Relaxed point defects in HfZr5N3 (Cmmm)

Each is one defect in a periodic cell, named by the atoms that it adds and removes. Nearby atoms may have rearranged, and its site needn't be the most stable one. Unless it was free, the lattice is the bulk crystal's, which may come from another functional.

One interstitial C atom (CHf8N24Zr40), relaxed in r2SCAN with the lattice free:
73
Lattice="7.696 -0.1573 -6.5569 15.3923 -0.3135 0.0007 11.7766 -11.6713 -16.3933" pbc="T T T"
Zr 21.039 -11.65 -21.366
N 23.334 -11.899 -21.319
Zr 28.725 -11.87 -21.296
Zr 31.17 -10.515 -19.685
Zr 23.475 -10.358 -19.661
Hf 26.945 -9.729 -19.685
Hf 19.251 -9.572 -19.656
Zr 28.735 -11.806 -17.978
N 15.638 -11.744 -18.025
Zr 21.027 -11.713 -18.046
Zr 23.41 -10.357 -16.394
Zr 15.823 -10.204 -16.395
C 13.653 -9.803 -16.394
Hf 26.905 -9.725 -16.391
Hf 19.313 -9.573 -16.393
N 23.235 -8.087 -16.393
N 15.642 -7.87 -16.393
N 27.08 -8.225 -14.761
Zr 13.984 -8.125 -14.808
N 19.412 -8.059 -14.752
Zr 24.794 -7.971 -14.751
Zr 17.133 -7.805 -14.75
Zr 21.692 -8.216 -14.741
N 23.25 -8.082 -13.101
N 15.554 -7.927 -13.128
Zr 19.522 -6.483 -13.108
Zr 11.824 -6.323 -13.123
Zr 23.053 -5.823 -13.111
Zr 15.355 -5.668 -13.118
Zr 13.994 -8.059 -11.489
N 19.384 -8.07 -11.467
N 11.714 -7.902 -11.479
Zr 17.098 -7.816 -11.478
Zr 9.436 -7.647 -11.479
Zr 25.455 -4.476 -11.475
Zr 17.761 -4.324 -11.48
N 23.17 -4.234 -11.47
N 15.476 -4.088 -11.478
Zr 20.879 -4.073 -11.471
Zr 13.186 -3.922 -11.476
Zr 21.68 -8.281 -11.421
Zr 19.514 -6.465 -9.837
Zr 11.828 -6.32 -9.838
Zr 23.044 -5.811 -9.834
Zr 15.36 -5.659 -9.835
N 19.32 -4.204 -9.836
N 11.628 -4.053 -9.834
Zr 17.757 -4.317 -8.193
Zr 10.065 -4.171 -8.197
N 15.476 -4.083 -8.197
Zr 20.879 -4.069 -8.194
N 7.778 -3.925 -8.198
Zr 13.188 -3.924 -8.199
N 19.32 -4.212 -6.558
N 11.629 -4.061 -6.558
Hf 15.594 -2.574 -6.558
Hf 7.906 -2.421 -6.559
Zr 19.104 -1.943 -6.555
Zr 11.417 -1.796 -6.556
N 22.994 -0.535 -6.557
N 15.403 -0.315 -6.556
Zr 13.848 -0.441 -4.915
N 19.226 -0.394 -4.913
Zr 6.116 -0.295 -4.914
Hf 15.597 -2.564 -3.276
Hf 7.899 -2.409 -3.281
Zr 11.409 -1.78 -3.285
Zr 3.715 -1.627 -3.27
N 15.388 -0.317 -3.264
N 7.692 -0.163 -3.293
Zr 13.811 -0.451 -1.643
Zr 6.154 -0.287 -1.643
N 11.528 -0.236 -1.642
